Relaxed point defects in Ba2MgS3 (Pnma)

Each is one defect in a periodic cell, named by the atoms that it adds and removes. Nearby atoms may have rearranged, and its site needn't be the most stable one. Unless it was free, the lattice is the bulk crystal's, which may come from another functional.

Mg in place of one S atom (Ba24Mg13S35, charge +2), relaxed in r2SCAN:
72
Lattice="-8.9257 -4.3355 0 -8.9257 8.671 0 0 -4.3355 -17.254" pbc="T T T"
Ba -11.015 1.102 -16.511
Ba -2.046 -3.261 -16.431
Ba -10.967 -3.245 -16.437
S -7.731 -7.589 -15.954
S -7.749 -3.25 -16.003
S -7.753 1.082 -16.024
S -4.383 -1.095 -15.568
S -4.416 -5.411 -15.51
S -13.327 -1.077 -15.544
Mg -5.517 1.077 -15.095
Mg -5.537 -3.243 -15.028
Mg -14.439 1.088 -14.978
Ba -8.109 -1.072 -13.632
Ba -8.096 3.247 -13.603
Ba -8.11 -5.424 -13.528
S -10.503 1.104 -13.373
S -1.472 -3.312 -13.208
S -10.384 -3.209 -13.234
S -5.956 1.082 -12.68
S -5.998 -3.216 -12.601
S -14.873 1.055 -12.526
Ba -12.575 -1.102 -12.379
Ba -3.62 -1.09 -12.401
Ba -12.631 3.279 -12.338
Mg -9.967 1.092 -11.111
Mg -9.918 -3.23 -10.847
Mg -9.983 5.401 -10.81
S -8.846 -5.429 -10.306
S -8.82 -0.917 -10.175
S -8.825 3.093 -10.158
S -12.135 -3.275 -9.935
S -3.307 -3.212 -9.916
Ba -6.222 1.049 -9.595
S -11.867 1.078 -9.571
Ba -6.513 -3.246 -9.431
Ba -15.446 1.11 -9.388
Mg -9.375 1.093 -8.396
Ba -2.377 -1.083 -7.83
Ba -11.551 -1.346 -7.671
Ba -11.574 3.521 -7.698
S -5.644 -1.057 -7.382
S -5.714 3.194 -7.397
S -14.613 3.272 -7.351
S -9.014 -3.264 -6.952
S -9.006 5.444 -6.959
Mg -7.886 -5.407 -6.352
Mg -7.849 -1.169 -6.422
Mg -7.901 3.321 -6.408
Ba -14.186 1.084 -4.865
Ba -5.257 1.071 -4.862
Ba -5.264 -3.234 -4.848
S -2.929 -1.084 -4.666
S -11.877 -1.072 -4.6
S -11.87 3.242 -4.616
S -7.452 -1.038 -4.036
S -7.457 3.206 -4.041
S -16.324 3.254 -3.968
Ba -9.72 -3.249 -3.678
Ba -9.724 5.43 -3.678
Ba -9.756 1.078 -3.62
Mg -12.327 -1.095 -2.178
Mg -3.382 -1.069 -2.246
Mg -12.331 3.254 -2.205
S -13.45 1.083 -1.682
S -4.528 1.074 -1.685
S -13.435 5.437 -1.694
S -10.098 7.612 -1.255
S -10.096 -1.088 -1.227
S -10.103 3.247 -1.248
Ba -6.855 -1.093 -0.777
Ba -6.872 3.242 -0.818
Ba -15.79 3.267 -0.791

Mg in place of one S atom (Ba24Mg13S35, charge +4), loosely relaxed in r2SCAN:
72
Lattice="-8.9257 -4.3355 0 -8.9257 8.671 0 0 -4.3355 -17.254" pbc="T T T"
Ba -2.119 -3.222 -16.673
Ba -10.958 -3.264 -16.481
Ba -10.782 1.072 -16.41
Mg -14.2 1.081 -16.178
S -7.652 -7.585 -16.093
S -7.711 -3.228 -16.006
S -7.678 1.07 -16.018
S -4.379 -5.439 -15.505
S -4.397 -1.071 -15.535
S -13.246 -1.042 -15.451
Mg -5.475 -3.243 -15.062
Mg -5.461 1.107 -15.069
Ba -8.023 -5.373 -13.832
Ba -8.014 3.228 -13.812
S -1.518 -3.231 -13.668
Ba -8.013 -1.088 -13.548
S -10.302 -3.353 -13.253
S -10.282 1.149 -13.265
S -5.889 -3.359 -12.59
S -5.908 1.216 -12.625
Ba -12.412 3.302 -12.496
Ba -12.306 -1.18 -12.406
Ba -3.676 -1.048 -12.411
Mg -0.955 -3.187 -11.485
Mg -9.858 1.138 -10.876
Mg -9.897 -3.34 -10.838
S -8.667 3.513 -10.475
S -8.638 -5.667 -10.424
S -8.832 -1.094 -10.362
S -12.158 1.148 -10.061
S -12.138 -3.312 -9.928
S -2.847 -3.264 -9.85
Ba -6.438 1.085 -9.45
Ba -6.473 -3.237 -9.432
Ba -15.079 1.065 -9.359
Mg -9.468 5.397 -9.02
Ba -11.29 -1.098 -7.886
Ba -2.605 -0.932 -7.638
Ba -11.504 3.079 -7.61
S -5.658 -1.094 -7.4
S -5.6 3.249 -7.387
S -14.579 3.258 -7.38
S -9.012 1.115 -7.06
S -9.008 -3.27 -7.046
S -8.994 5.394 -6.787
Mg -7.891 -1.072 -6.453
Mg -7.866 -5.353 -6.391
Mg -7.804 3.162 -6.38
Ba -5.307 -3.242 -4.872
Ba -14.202 1.074 -4.853
Ba -5.251 1.077 -4.885
S -11.867 -1.074 -4.714
S -2.99 -1.146 -4.564
S -11.934 3.295 -4.552
S -7.451 -1.073 -4.065
S -7.406 3.228 -3.996
S -16.373 3.254 -4.026
Ba -9.759 -3.247 -3.735
Ba -9.753 1.102 -3.731
Ba -9.734 5.389 -3.625
Mg -12.329 -1.056 -2.301
Mg -3.43 -1.104 -2.163
Mg -12.333 3.238 -2.128
S -13.466 1.081 -1.672
S -4.519 1.093 -1.716
S -13.528 5.411 -1.453
S -10.112 -1.036 -1.331
S -10.115 7.548 -1.267
S -10.085 3.248 -1.234
Ba -7 -0.966 -0.954
Ba -15.913 3.148 -0.943
Ba -6.833 3.24 -0.816

Mg in place of one S atom (Ba24Mg13S35, charge -2), loosely relaxed in r2SCAN:
72
Lattice="-8.9257 -4.3355 0 -8.9257 8.671 0 0 -4.3355 -17.254" pbc="T T T"
Ba -10.997 -3.244 -16.496
Ba -2.082 -3.242 -16.489
Ba -10.994 1.086 -16.444
S -7.761 -7.602 -16.031
S -7.762 -3.256 -16.011
S -7.755 1.093 -16
S -4.437 -1.081 -15.56
S -4.434 -5.422 -15.55
S -13.353 -1.083 -15.544
Mg -5.562 -3.251 -15.003
Mg -14.492 1.079 -15.013
Mg -5.556 1.089 -14.981
Ba -8.189 -5.42 -13.58
Ba -8.183 -1.075 -13.534
Ba -8.188 3.242 -13.535
S -1.574 -3.251 -13.344
S -10.505 -3.246 -13.333
S -10.479 1.081 -13.225
S -6.059 -3.259 -12.617
S -14.999 1.091 -12.634
S -6.052 1.086 -12.589
Ba -3.733 -1.088 -12.364
Ba -12.66 -1.068 -12.308
Ba -12.649 3.24 -12.318
Mg -10.037 -3.266 -10.924
Mg -1.105 -3.243 -10.932
Mg -10.067 1.091 -10.728
S -8.9 -5.42 -10.404
S -8.904 -1.127 -10.38
S -8.892 3.294 -10.373
S -12.268 -3.309 -9.98
S -3.332 -3.205 -10.002
S -12.356 1.09 -9.964
Ba -6.572 -3.253 -9.41
Ba -15.494 1.095 -9.412
Ba -6.509 1.074 -9.302
Ba -11.386 -1.225 -7.812
Ba -2.37 -1.094 -7.836
Ba -11.383 3.408 -7.801
S -14.563 3.26 -7.369
S -5.531 -1.203 -7.347
S -5.591 3.357 -7.342
Mg -9.165 1.091 -7.186
S -8.972 -3.375 -6.913
S -8.993 5.555 -6.902
Mg -7.82 -1.231 -6.367
Mg -16.739 3.253 -6.333
Mg -7.855 3.412 -6.333
Ba -5.3 1.089 -4.958
Ba -5.166 -3.266 -4.905
Ba -14.045 1.1 -4.937
S -11.822 -1.123 -4.624
S -2.904 -1.066 -4.624
S -11.786 3.276 -4.606
S -7.276 -1.191 -3.906
Ba -9.572 1.085 -3.873
S -16.241 3.248 -3.93
S -7.268 3.379 -3.886
Ba -9.661 -3.253 -3.72
Ba -9.648 5.438 -3.699
Mg -12.274 -1.076 -2.251
Mg -3.362 -1.075 -2.242
Mg -12.247 3.242 -2.225
S -13.38 1.093 -1.656
S -4.487 1.089 -1.674
S -13.37 5.412 -1.656
S -10.063 -1.071 -1.255
S -10.044 3.256 -1.234
S -10.076 7.591 -1.234
Ba -6.829 -1.089 -0.797
Ba -15.742 3.242 -0.803
Ba -6.818 3.256 -0.785

Mg in place of one S atom (Ba24Mg13S35, charge +3, atomic moments summing to 0.2 μB), loosely relaxed in r2SCAN:
72
Lattice="-8.9257 -4.3355 0 -8.9257 8.671 0 0 -4.3355 -17.254" pbc="T T T"
Ba -2.095 -3.22 -16.663
Ba -10.929 -3.273 -16.462
Ba -10.776 1.089 -16.404
S -7.67 -7.586 -16.134
Mg -14.216 1.081 -16.075
S -7.699 -3.24 -15.999
S -7.67 1.08 -16.019
S -4.357 -5.405 -15.574
S -4.375 -1.074 -15.561
S -13.222 -1.082 -15.526
Mg -5.465 -3.234 -15.054
Mg -5.454 1.09 -15.071
Ba -7.972 -5.431 -13.774
Ba -7.947 3.286 -13.756
S -1.536 -3.254 -13.652
Ba -8.032 -1.09 -13.547
S -10.311 -3.335 -13.256
S -10.268 1.157 -13.262
S -5.888 -3.315 -12.593
S -5.905 1.161 -12.634
Ba -12.506 3.217 -12.497
Ba -12.399 -1.113 -12.42
Ba -3.645 -1.052 -12.414
Mg -0.969 -3.234 -11.47
Mg -9.93 -3.302 -10.853
Mg -9.854 1.134 -10.874
S -8.743 -5.638 -10.367
S -8.715 3.479 -10.398
S -8.812 -1.093 -10.345
S -12.101 1.13 -9.995
S -12.161 -3.282 -9.926
S -2.88 -3.278 -9.831
Ba -15.082 1.077 -9.535
Ba -6.438 1.092 -9.456
Ba -6.482 -3.242 -9.443
Mg -9.49 5.398 -8.994
Ba -11.294 -1.091 -7.885
Ba -2.6 -0.921 -7.662
Ba -11.509 3.071 -7.619
S -5.657 -1.096 -7.405
S -14.593 3.236 -7.411
S -5.615 3.281 -7.42
S -9.005 -3.267 -7.021
S -8.998 1.111 -7.023
S -9.036 5.399 -6.757
Mg -7.865 -5.368 -6.405
Mg -7.885 -1.075 -6.448
Mg -7.804 3.183 -6.394
Ba -5.298 -3.247 -4.886
Ba -14.198 1.075 -4.885
Ba -5.253 1.085 -4.904
S -11.861 -1.073 -4.719
S -2.988 -1.141 -4.572
S -11.932 3.292 -4.544
S -7.434 -1.079 -4.058
S -7.398 3.239 -4
S -16.365 3.252 -4.032
Ba -9.752 -3.249 -3.736
Ba -9.739 1.106 -3.731
Ba -9.735 5.391 -3.617
Mg -12.322 -1.053 -2.305
Mg -3.428 -1.107 -2.165
Mg -12.329 3.238 -2.115
S -13.464 1.075 -1.694
S -4.508 1.1 -1.737
S -13.515 5.411 -1.448
S -10.103 -1.032 -1.341
S -10.106 7.552 -1.279
S -10.075 3.248 -1.229
Ba -6.976 -0.972 -0.939
Ba -15.891 3.153 -0.938
Ba -6.824 3.24 -0.808

Mg in place of one S atom (Ba24Mg13S35, charge +1, atomic moments summing to 0.3 μB), relaxed in r2SCAN:
72
Lattice="-8.9257 -4.3355 0 -8.9257 8.671 0 0 -4.3355 -17.254" pbc="T T T"
Ba -10.967 -3.251 -16.466
Ba -10.991 1.1 -16.476
Ba -2.042 -3.253 -16.449
S -7.72 -7.59 -15.961
S -7.744 -3.262 -16.018
S -7.755 1.082 -16.014
S -4.395 -1.095 -15.596
S -4.393 -5.422 -15.526
S -13.315 -1.08 -15.55
Mg -5.518 1.075 -15.084
Mg -5.529 -3.255 -15.047
Mg -14.428 1.084 -14.981
Ba -8.11 -1.087 -13.599
Ba -8.091 3.238 -13.558
Ba -8.102 -5.432 -13.545
S -1.476 -3.303 -13.26
S -10.409 -3.248 -13.296
S -10.476 1.094 -13.282
S -5.944 1.074 -12.674
S -5.981 -3.244 -12.632
S -14.844 1.062 -12.529
Ba -12.556 -1.113 -12.377
Ba -3.628 -1.105 -12.423
Ba -12.593 3.271 -12.337
Mg -9.909 1.068 -10.967
Mg -9.922 -3.249 -10.899
Mg -9.964 5.382 -10.853
S -8.845 -5.441 -10.348
S -8.775 -1.057 -10.348
S -8.777 3.169 -10.249
S -12.158 -3.293 -9.975
S -3.297 -3.2 -9.965
Ba -6.298 1.024 -9.568
Ba -6.524 -3.255 -9.451
Ba -15.458 1.097 -9.37
S -11.789 1.099 -9.436
Ba -2.377 -1.079 -7.855
Mg -9.395 1.166 -7.939
Ba -11.52 -1.395 -7.685
Ba -11.552 3.618 -7.668
S -5.634 -1.098 -7.381
S -5.735 3.196 -7.384
S -14.609 3.28 -7.348
S -9.03 -3.315 -6.937
S -9.012 5.533 -6.932
Mg -7.918 -1.153 -6.489
Mg -7.977 3.358 -6.412
Mg -7.873 -5.387 -6.338
Ba -5.286 -3.218 -4.861
Ba -14.188 1.086 -4.9
Ba -5.304 1.076 -4.896
S -2.946 -1.073 -4.66
S -11.895 -1.078 -4.605
S -11.895 3.264 -4.591
S -7.461 -1.053 -4.053
S -7.447 3.249 -4.02
S -16.321 3.261 -3.944
Ba -9.728 -3.244 -3.697
Ba -9.748 1.095 -3.692
Ba -9.729 5.44 -3.68
Mg -12.332 -1.09 -2.192
Mg -3.391 -1.066 -2.243
Mg -12.336 3.261 -2.193
S -13.456 1.086 -1.683
S -4.54 1.078 -1.696
S -13.443 5.443 -1.682
S -10.094 -1.082 -1.256
S -10.102 3.255 -1.253
S -10.101 7.606 -1.258
Ba -6.867 -1.096 -0.802
Ba -6.88 3.245 -0.818
Ba -15.793 3.262 -0.784

Mg in place of one S atom (Ba24Mg13S35, charge -1, atomic moments summing to 0.3 μB), loosely relaxed in r2SCAN:
72
Lattice="-8.9257 -4.3355 0 -8.9257 8.671 0 0 -4.3355 -17.254" pbc="T T T"
Ba -10.996 -3.247 -16.489
Ba -2.08 -3.239 -16.488
Ba -10.997 1.086 -16.468
S -7.759 -7.599 -16.015
S -7.763 -3.251 -16.01
S -7.758 1.089 -15.999
S -4.435 -1.08 -15.556
S -4.433 -5.421 -15.544
S -13.349 -1.082 -15.541
Mg -5.561 -3.25 -15.007
Mg -14.485 1.08 -15.003
Mg -5.553 1.09 -14.995
Ba -8.181 -5.42 -13.574
Ba -8.179 -1.073 -13.549
Ba -8.173 3.246 -13.549
S -1.567 -3.261 -13.322
S -10.496 -3.24 -13.314
S -10.493 1.091 -13.272
S -6.048 -3.25 -12.61
S -14.974 1.089 -12.609
S -6.032 1.085 -12.593
Ba -3.709 -1.089 -12.362
Ba -12.64 -1.069 -12.319
Ba -12.646 3.247 -12.321
Mg -10.021 -3.258 -10.91
Mg -1.095 -3.251 -10.913
Mg -10.055 1.096 -10.832
S -8.89 -5.42 -10.39
S -8.909 -1.084 -10.358
S -8.891 3.258 -10.36
S -3.321 -3.212 -9.968
S -12.244 -3.302 -9.942
S -12.285 1.094 -9.905
Ba -6.562 -3.257 -9.409
Ba -15.478 1.097 -9.406
Ba -6.466 1.068 -9.359
Ba -11.392 -1.195 -7.82
Ba -2.37 -1.099 -7.836
Ba -11.399 3.391 -7.811
S -5.55 -1.192 -7.354
S -14.561 3.263 -7.364
S -5.611 3.333 -7.355
Mg -9.111 1.086 -7.11
S -8.999 -3.385 -6.929
S -9.008 5.56 -6.919
Mg -7.836 -1.272 -6.375
Mg -7.873 3.446 -6.353
Mg -16.747 3.256 -6.341
Ba -5.307 1.085 -4.959
Ba -5.168 -3.265 -4.888
Ba -14.064 1.096 -4.924
S -11.835 -1.111 -4.63
S -2.911 -1.063 -4.637
S -11.8 3.259 -4.617
S -7.296 -1.179 -3.92
S -16.252 3.247 -3.942
S -7.3 3.355 -3.918
Ba -9.601 1.082 -3.788
Ba -9.676 -3.253 -3.714
Ba -9.672 5.437 -3.693
Mg -12.285 -1.081 -2.248
Mg -3.364 -1.075 -2.247
Mg -12.26 3.245 -2.229
S -13.389 1.092 -1.671
S -4.495 1.087 -1.693
S -13.379 5.415 -1.664
S -10.069 -1.069 -1.262
S -10.051 3.249 -1.245
S -10.077 7.596 -1.245
Ba -6.831 -1.092 -0.788
Ba -15.749 3.244 -0.795
Ba -6.824 3.261 -0.788

One Mg vacancy (Ba48Mg23S72, charge -2), relaxed in r2SCAN:
143
Lattice="8.9257 -13.0065 0 8.9257 13.0065 0 0 0 17.254" pbc="T T T"
Ba 6.87 -7.617 0.797
Ba 6.835 -3.273 0.79
Ba 15.785 1.076 0.783
Ba 6.834 5.427 0.791
Ba 6.869 9.771 0.796
Ba 6.497 1.076 0.858
S 10.092 -3.257 1.249
S 0.974 1.077 1.211
S 10.091 5.411 1.25
S 10.088 -7.533 1.26
S 10.073 1.077 1.264
S 10.088 9.688 1.26
S 4.522 -5.508 1.705
S 13.448 -5.345 1.704
S 4.545 -1.331 1.671
S 13.417 -1.08 1.711
S 13.418 3.235 1.711
S 4.546 3.486 1.671
Mg 12.317 -7.497 2.25
Mg 3.391 -3.354 2.25
Mg 12.293 -3.23 2.262
Mg 12.284 1.077 2.254
Mg 12.292 5.384 2.262
Ba 9.821 -9.866 3.633
Ba 0.894 -0.985 3.633
Ba 9.666 -5.421 3.7
Ba 9.654 -1.084 3.678
Ba 9.655 3.239 3.679
Ba 9.667 7.577 3.699
S 7.385 -7.62 3.965
S 7.356 -3.258 3.98
S 7.354 1.078 3.973
S 16.287 1.078 3.987
S 7.356 5.414 3.98
S 7.387 9.775 3.964
S 11.812 -7.527 4.663
S 2.885 -3.322 4.663
S 11.817 -3.239 4.664
S 11.823 1.077 4.663
S 11.817 5.394 4.664
Ba 5.114 -1.039 4.83
Ba 5.114 3.195 4.831
Ba 5.231 -5.437 4.93
Ba 14.173 -1.085 4.929
S 2.805 1.078 4.913
Ba 14.171 3.239 4.928
Ba 5.232 7.594 4.93
Mg 7.84 -7.605 6.36
Mg 7.815 -3.23 6.367
Mg 7.811 1.078 6.372
Mg 16.787 1.078 6.365
Mg 7.816 5.386 6.366
Mg 7.841 9.762 6.359
S 8.938 -5.416 6.928
S 8.974 -1.082 6.926
S 8.974 3.238 6.926
S 8.938 7.573 6.927
S 8.939 -9.749 6.959
S 8.939 11.906 6.96
S 5.625 -7.59 7.376
S 14.552 -3.26 7.377
S 5.613 -3.246 7.372
S 5.637 1.079 7.405
S 14.563 1.079 7.386
S 5.613 5.404 7.37
Ba 11.305 -7.614 7.83
Ba 11.302 -3.258 7.83
Ba 2.379 -3.236 7.829
Ba 11.312 1.079 7.836
Ba 11.302 5.414 7.831
Ba 2.364 1.079 7.901
Ba 6.554 -5.418 9.396
Ba 6.543 -1.085 9.401
Ba 15.501 -1.091 9.403
Ba 6.544 3.243 9.4
Ba 15.501 3.249 9.404
Ba 6.553 7.574 9.396
S 12.231 -5.426 9.869
S 3.315 -1.111 9.913
S 12.235 -1.093 9.873
S 12.235 3.249 9.873
S 3.316 3.269 9.913
S 12.231 7.583 9.869
S 8.9 -3.254 10.344
S 8.9 5.41 10.343
S 8.91 -11.928 10.392
S 8.909 -7.593 10.357
S 8.901 1.078 10.351
S 8.909 9.749 10.357
Mg 10.039 -9.755 10.928
Mg 10.026 -5.422 10.882
Mg 1.113 -1.094 10.928
Mg 10.026 -1.086 10.883
Mg 10.026 3.243 10.884
Mg 10.026 7.578 10.883
Ba 3.724 -3.266 12.329
Ba 12.65 -3.251 12.309
Ba 3.716 1.078 12.333
Ba 12.644 1.078 12.31
Ba 3.723 5.422 12.329
Ba 12.649 5.407 12.309
S 6.055 -5.442 12.573
S 6.049 -1.092 12.596
S 14.972 -1.08 12.586
S 6.048 3.248 12.595
S 14.972 3.236 12.586
S 6.055 7.597 12.574
S 10.525 -9.754 13.328
S 10.507 -5.41 13.279
S 1.6 -1.097 13.327
S 10.498 -1.09 13.285
S 10.5 3.244 13.285
S 10.506 7.566 13.279
Ba 8.209 -11.929 13.614
Ba 8.197 -7.605 13.581
Ba 8.171 -3.258 13.583
Ba 8.166 1.078 13.603
Ba 8.172 5.411 13.581
Ba 8.196 9.761 13.582
Mg 5.576 -5.45 14.981
Mg 5.565 -1.114 15.007
Mg 14.48 -1.09 14.99
Mg 14.48 3.245 14.99
Mg 5.564 3.268 15.005
Mg 5.576 7.604 14.981
S 4.451 -3.298 15.496
S 13.345 -3.251 15.52
S 4.447 1.077 15.504
S 13.339 1.077 15.516
S 13.345 5.405 15.521
S 4.452 5.452 15.497
S 7.752 -9.743 15.986
S 7.779 -5.45 15.988
S 7.756 -1.068 16.026
S 16.678 -1.11 15.986
S 7.755 3.224 16.027
S 7.779 7.602 15.988
Ba 11.025 -5.425 16.462
Ba 10.986 -1.078 16.484
Ba 10.986 3.231 16.483
Ba 11.025 7.579 16.462
Ba 11.074 -9.813 16.635
Ba 2.147 -1.039 16.635
